Relaxed surfaces of Ag5Br2Cl4 (R-3m)

Miller indices refer to the conventional cell with roughly a = 4.2 Å, c = 57.6 Å. A slab's termination, or an adsorbate's site, needn't be the most stable one. Unless it was free, the lattice is the bulk crystal's, which may come from another functional.

A (0001) slab (5 Ag, 2 Br and 4 Cl atoms), relaxed in RPBE:
11
Lattice="4.1176 0 0 -2.0588 3.566 0 0 0 30.2013" pbc="T T F"
Cl 0 0 6.528
Ag 0 2.377 7.436
Cl 0 2.377 10.156
Ag 0 0 11.438
Br 2.059 1.189 13.395
Ag 0 2.377 15.101
Br 0 0 16.807
Ag 2.059 1.189 18.763
Cl 0 2.377 20.045
Ag 0 2.377 22.766
Cl 2.059 1.189 23.673

A (0001) slab with C added as an adsorbate (15 Ag, 6 Br, 1 C and 12 Cl atoms), relaxed in RPBE with the first 18 atoms held:
34
Lattice="0 7.1319 0 -6.1764 3.566 0 0 0 30.2013" pbc="T T F"
Cl 0 0 5.278
Cl -2.059 3.566 5.278
Cl -4.118 7.132 5.278
Ag -4.118 2.377 6.186
Ag 0 2.377 6.186
Ag -2.059 5.943 6.186
Cl -4.118 2.377 8.906
Cl 0 2.377 8.906
Cl -2.059 5.943 8.906
Ag 0 0 10.188
Ag -2.059 3.566 10.188
Ag -4.118 7.132 10.188
Br -2.059 1.189 12.145
Br -4.118 4.755 12.145
Br 0 4.755 12.145
Ag -4.118 2.377 13.851
Ag 0 2.377 13.851
Ag -2.059 5.943 13.851
Br 0 0 15.671
Br -2.059 3.566 15.696
Br -4.118 7.132 15.696
Ag -2.088 1.206 17.459
Ag 0 4.72 17.459
Ag -4.088 4.772 17.459
Cl -4.107 2.371 18.972
Cl 0 2.39 18.972
Cl -2.07 5.937 18.972
C 0 0 21.187
Ag 0 2.022 21.546
Ag -4.426 2.555 21.546
Ag -1.751 6.121 21.546
Cl -2.396 1.384 22.597
Cl 0 4.365 22.597
Cl -3.78 4.95 22.597

A (0001) slab with C added as an adsorbate (15 Ag, 6 Br, 1 C and 12 Cl atoms), relaxed in RPBE with the first 18 atoms held:
34
Lattice="0 7.1319 0 -6.1764 3.566 0 0 0 30.2013" pbc="T T F"
Cl 0 0 5.278
Cl -2.059 3.566 5.278
Cl -4.118 7.132 5.278
Ag -4.118 2.377 6.186
Ag 0 2.377 6.186
Ag -2.059 5.943 6.186
Cl -4.118 2.377 8.906
Cl 0 2.377 8.906
Cl -2.059 5.943 8.906
Ag 0 0 10.188
Ag -2.059 3.566 10.188
Ag -4.118 7.132 10.188
Br -2.059 1.189 12.145
Br -4.118 4.755 12.145
Br 0 4.755 12.145
Ag -4.118 2.377 13.851
Ag 0 2.377 13.851
Ag -2.059 5.943 13.851
Br -6.049 3.509 15.73
Br -4.005 7.05 15.73
Br -1.866 3.455 15.869
Ag -4.012 4.694 17.35
Ag -1.958 1.192 17.501
Ag -6.128 8.232 17.501
Cl -2.162 6.142 19.086
Cl -4.341 9.499 19.086
Cl -0.275 2.536 19.549
Ag -4.684 3.432 21.197
Ag -3.255 5.906 21.197
Ag -1.044 2.98 21.753
Cl -4.471 4.958 23.107
C -1.423 3.199 23.774
Cl -2.223 2.011 24.732
Cl -0.794 4.485 24.732

A (0001) slab (15 Ag, 6 Br and 12 Cl atoms), relaxed in RPBE with the first 18 atoms held:
33
Lattice="0 7.1319 0 -6.1764 3.566 0 0 0 30.2013" pbc="T T F"
Cl 0 0 5.278
Cl -2.059 3.566 5.278
Cl -4.118 7.132 5.278
Ag -4.118 2.377 6.186
Ag 0 2.377 6.186
Ag -2.059 5.943 6.186
Cl -4.118 2.377 8.906
Cl 0 2.377 8.906
Cl -2.059 5.943 8.906
Ag 0 0 10.188
Ag -2.059 3.566 10.188
Ag -4.118 7.132 10.188
Br -2.059 1.189 12.145
Br -4.118 4.755 12.145
Br 0 4.755 12.145
Ag -4.118 2.377 13.851
Ag 0 2.377 13.851
Ag -2.059 5.943 13.851
Br 0 0 15.55
Br -2.059 3.566 15.565
Br -4.118 7.132 15.565
Ag -2.058 1.188 17.529
Ag -4.119 4.754 17.529
Ag 0 4.756 17.529
Cl -4.121 2.379 18.81
Cl 0 2.373 18.81
Cl -2.055 5.945 18.81
Ag -4.121 2.379 21.532
Ag 0 2.373 21.532
Ag -2.055 5.945 21.532
Cl -2.062 1.191 22.434
Cl -4.114 4.757 22.434
Cl 0 4.751 22.434

A (0001) slab with CO added as an adsorbate (15 Ag, 6 Br, 1 C, 12 Cl and 1 O atoms), relaxed in RPBE with the first 18 atoms held:
35
Lattice="0 7.1319 0 -6.1764 3.566 0 0 0 30.2013" pbc="T T F"
Cl 0 0 5.278
Cl -2.059 3.566 5.278
Cl -4.118 7.132 5.278
Ag -4.118 2.377 6.186
Ag 0 2.377 6.186
Ag -2.059 5.943 6.186
Cl -4.118 2.377 8.906
Cl 0 2.377 8.906
Cl -2.059 5.943 8.906
Ag 0 0 10.188
Ag -2.059 3.566 10.188
Ag -4.118 7.132 10.188
Br -2.059 1.189 12.145
Br -4.118 4.755 12.145
Br 0 4.755 12.145
Ag -4.118 2.377 13.851
Ag 0 2.377 13.851
Ag -2.059 5.943 13.851
Br 0 0.01 15.486
Br -2.165 3.563 15.545
Br -4.015 7.128 15.544
Ag -4.089 4.322 17.436
Ag -2.106 7.889 17.441
Cl -0.011 1.612 18.722
Cl -2.239 5.463 19.026
Cl -3.968 9.03 19.027
Ag -0.015 4.12 19.128
Ag -2.218 5.703 21.747
Ag -4.008 9.27 21.743
Cl -0.026 4.253 22.012
Cl -4.129 4.399 22.971
Cl -2.106 7.962 22.974
Ag -0.026 2.181 23.781
C -0.071 3.035 25.693
O -0.123 3.608 26.679

A (0001) slab (5 Ag, 2 Br and 4 Cl atoms), relaxed in r2SCAN+rVV10:
11
Lattice="4.1057 0 0 -2.0529 3.5557 0 0 0 29.9735" pbc="T T F"
Cl 0 0 7.135
Ag 0 2.37 7.908
Cl 0 2.37 10.51
Ag 0 0 11.66
Br 2.053 1.185 13.423
Ag 0 2.37 14.987
Br 0 0 16.551
Ag 2.053 1.185 18.313
Cl 0 2.37 19.463
Ag 0 2.37 22.066
Cl 2.053 1.185 22.838

A (11-20) slab (30 Ag, 12 Br and 24 Cl atoms), relaxed in r2SCAN+rVV10:
66
Lattice="7.1113 0 0 2.3704 18.3226 0 0 0 24.6643" pbc="T T F"
Cl 2.746 8.036 6.408
Cl 6.736 10.286 6.408
Cl 7.137 5.144 7.098
Cl 2.345 13.179 7.098
Ag 7.662 7.781 7.499
Ag 1.82 10.542 7.499
Br 5.141 1.586 7.585
Br 4.341 16.737 7.585
Ag 0 0 7.959
Ag 1.886 5.122 8.56
Ag 7.596 13.2 8.56
Ag 3.142 7.774 8.827
Ag 6.34 10.548 8.827
Ag 6.145 3.588 9.045
Ag 3.337 14.735 9.045
Cl 5.784 7.735 9.099
Cl 3.698 10.588 9.099
Ag 3.556 0 9.308
Br 1.54 1.835 9.437
Br 7.942 16.487 9.437
Cl 3.885 4.84 9.81
Cl 5.597 13.483 9.81
Ag 0 0 11.239
Cl 7.19 4.678 11.174
Cl 2.398 7.834 11.174
Cl 7.084 10.489 11.174
Cl 2.292 13.645 11.174
Ag 7.012 7.336 11.262
Ag 2.47 10.987 11.262
Br 4.921 1.599 11.377
Br 4.561 16.723 11.377
Ag 2.524 3.396 11.513
Ag 6.958 14.926 11.513
Ag 6.079 3.396 13.151
Ag 3.402 14.926 13.151
Br 1.365 1.599 13.287
Br 8.117 16.723 13.287
Ag 3.556 0 13.425
Ag 3.456 7.336 13.403
Ag 6.026 10.987 13.403
Cl 3.634 4.678 13.49
Cl 5.954 7.834 13.49
Cl 3.528 10.489 13.49
Cl 5.848 13.645 13.49
Cl 7.44 4.84 14.854
Cl 2.042 13.483 14.854
Br 5.096 1.835 15.228
Br 4.386 16.487 15.228
Ag 0 0 15.356
Ag 2.589 3.588 15.619
Cl 2.228 7.735 15.565
Cl 7.254 10.588 15.565
Ag 6.893 14.735 15.619
Ag 6.698 7.774 15.838
Ag 2.784 10.548 15.838
Ag 5.442 5.122 16.104
Ag 4.04 13.2 16.104
Ag 3.556 0 16.706
Br 1.585 1.586 17.08
Br 7.896 16.737 17.08
Ag 4.107 7.781 17.165
Ag 5.375 10.542 17.165
Cl 3.581 5.144 17.566
Cl 5.901 13.179 17.566
Cl 6.301 8.036 18.256
Cl 3.18 10.286 18.256

A (01-15) slab (20 Ag, 8 Br and 16 Cl atoms), relaxed in r2SCAN+rVV10 with the first 15 atoms held:
44
Lattice="4.1057 0 0 2.0529 19.2571 0 0 0 27.9063" pbc="T T F"
Cl 2.053 8.93 11.65
Ag 2.053 17.069 11.79
Cl 4.106 5.95 11.931
Br 4.106 15.219 12.438
Ag 4.106 9.247 12.998
Ag 2.053 13.18 13.024
Cl 4.106 2.06 13.164
Cl 4.106 11.726 13.8
Ag 2.053 0.606 13.94
Ag 4.106 4.539 13.966
Br 2.053 17.824 14.526
Cl 4.106 7.836 15.033
Ag 4.106 15.974 15.174
Cl 2.053 4.856 15.314
Br 2.053 14.125 15.821
Br 4.106 0.057 7.9
Cl 4.106 10.488 8.018
Ag 4.106 17.743 8.487
Cl 2.053 6.68 8.587
Ag 4.106 8.079 8.848
Br 2.053 15.894 8.987
Ag 2.053 10.108 9.454
Cl 2.053 2.852 9.804
Ag 4.106 14.111 9.772
Ag 4.106 1.46 10.433
Cl 2.053 12.66 10.39
Ag 2.053 5.155 10.724
Br 4.106 18.819 11.237
Ag 4.106 12.159 16.424
Cl 2.053 1.339 16.46
Ag 2.053 7.684 16.469
Cl 2.053 10.645 17.204
Ag 4.106 2.349 17.634
Ag 2.053 4.931 17.802
Br 4.106 16.801 17.932
Ag 4.106 9 18.355
Ag 2.053 15.136 18.492
Ag 2.053 0.013 18.853
Cl 2.053 7.495 18.963
Cl 4.106 4.375 19.112
Br 4.106 13.435 19.216
Ag 2.053 11.616 19.892
Cl 4.106 0.784 19.971
Cl 4.106 10.344 20.66
